Relaxed point defects in ZrSiO4 (I41/amd)

Each is one defect in a periodic cell, named by the atoms that it adds and removes. Nearby atoms may have rearranged, and its site needn't be the most stable one. Unless it was free, the lattice is the bulk crystal's, which may come from another functional.

One O vacancy (O63Si16Zr16), relaxed in r2SCAN:
95
Lattice="6.6236 -6.6236 5.9887 6.6236 6.6236 5.9887 -6.6236 6.6236 5.9887" pbc="T T T"
Si 0 1.454 2.136
O -1.211 1.606 3.286
O 1.211 1.606 3.286
Zr 3.29 1.653 3.735
O 3.309 -2.878 4.169
O 3.311 -0.443 4.17
O -3.315 3.751 4.169
O 3.315 3.751 4.169
O 0 3.745 4.807
Si 3.31 -1.66 5.244
Zr 0 1.652 5.192
Si -3.314 4.97 5.242
Si 3.314 4.97 5.242
O 2.088 1.659 5.655
O 4.529 1.659 5.663
O 2.092 -1.66 6.321
O 4.531 -1.665 6.313
O -4.535 4.987 6.318
O -2.095 4.964 6.313
O 2.095 4.964 6.313
O 4.535 4.987 6.318
Zr 6.624 -1.683 6.746
Si 3.308 1.658 6.73
Zr 0 4.966 6.73
Zr 6.624 4.96 6.759
O 6.624 -3.815 7.149
O 0 0.443 7.152
O 6.624 0.433 7.158
O 0 2.884 7.154
O 6.624 2.879 7.166
O 0 7.068 7.159
O 3.308 0.438 7.805
O 3.311 2.877 7.805
O -3.3 7.057 7.807
O 3.3 7.057 7.807
Zr 3.31 -1.656 8.238
Si 6.624 1.648 8.232
Si 0 1.663 8.221
Zr -3.304 4.969 8.237
Zr 3.304 4.969 8.237
Si 0 8.285 8.238
O 5.405 -1.663 8.652
O 7.842 -1.663 8.652
O -1.218 4.975 8.658
O 1.218 4.975 8.658
O 5.409 4.982 8.654
O 7.838 4.982 8.654
O -1.218 1.659 9.299
O 1.218 1.659 9.299
O 5.404 1.653 9.304
O 7.843 1.653 9.304
O -1.22 8.283 9.309
O 1.22 8.283 9.309
Si 6.624 -1.664 9.725
Zr 3.312 1.653 9.726
Zr 9.935 1.653 9.726
Si 0 4.985 9.729
Si 6.624 4.967 9.737
Zr 3.334 8.277 9.724
O 3.321 -0.435 10.157
O 9.926 -0.435 10.157
O 3.314 3.745 10.157
O 3.313 6.181 10.159
O 6.624 -0.442 10.798
O 6.624 3.743 10.799
O 0 3.763 10.8
O 0 6.192 10.809
O 6.624 6.174 10.816
O 0 10.395 10.824
Zr 0 1.694 11.22
Zr 6.624 1.656 11.229
Si 3.314 4.964 11.233
Zr 0 8.28 11.224
O 4.535 8.283 11.643
O 2.088 1.635 11.657
O 11.159 1.635 11.657
O 4.529 1.662 11.65
O 8.718 1.662 11.65
O 2.094 8.283 11.652
O 2.093 4.959 12.302
O 4.532 4.964 12.31
Si 3.313 1.655 12.726
Si 9.935 1.655 12.726
Zr 6.624 4.979 12.74
Si 3.316 8.281 12.719
O 6.624 2.886 13.159
O 3.314 2.875 13.797
O 9.933 2.875 13.797
O 3.315 7.062 13.793
O 3.312 9.501 13.794
Zr 3.313 4.967 14.227
O 5.407 5.009 14.679
O 7.84 5.009 14.679
Si 6.624 5.004 15.756
O 6.624 6.207 16.879
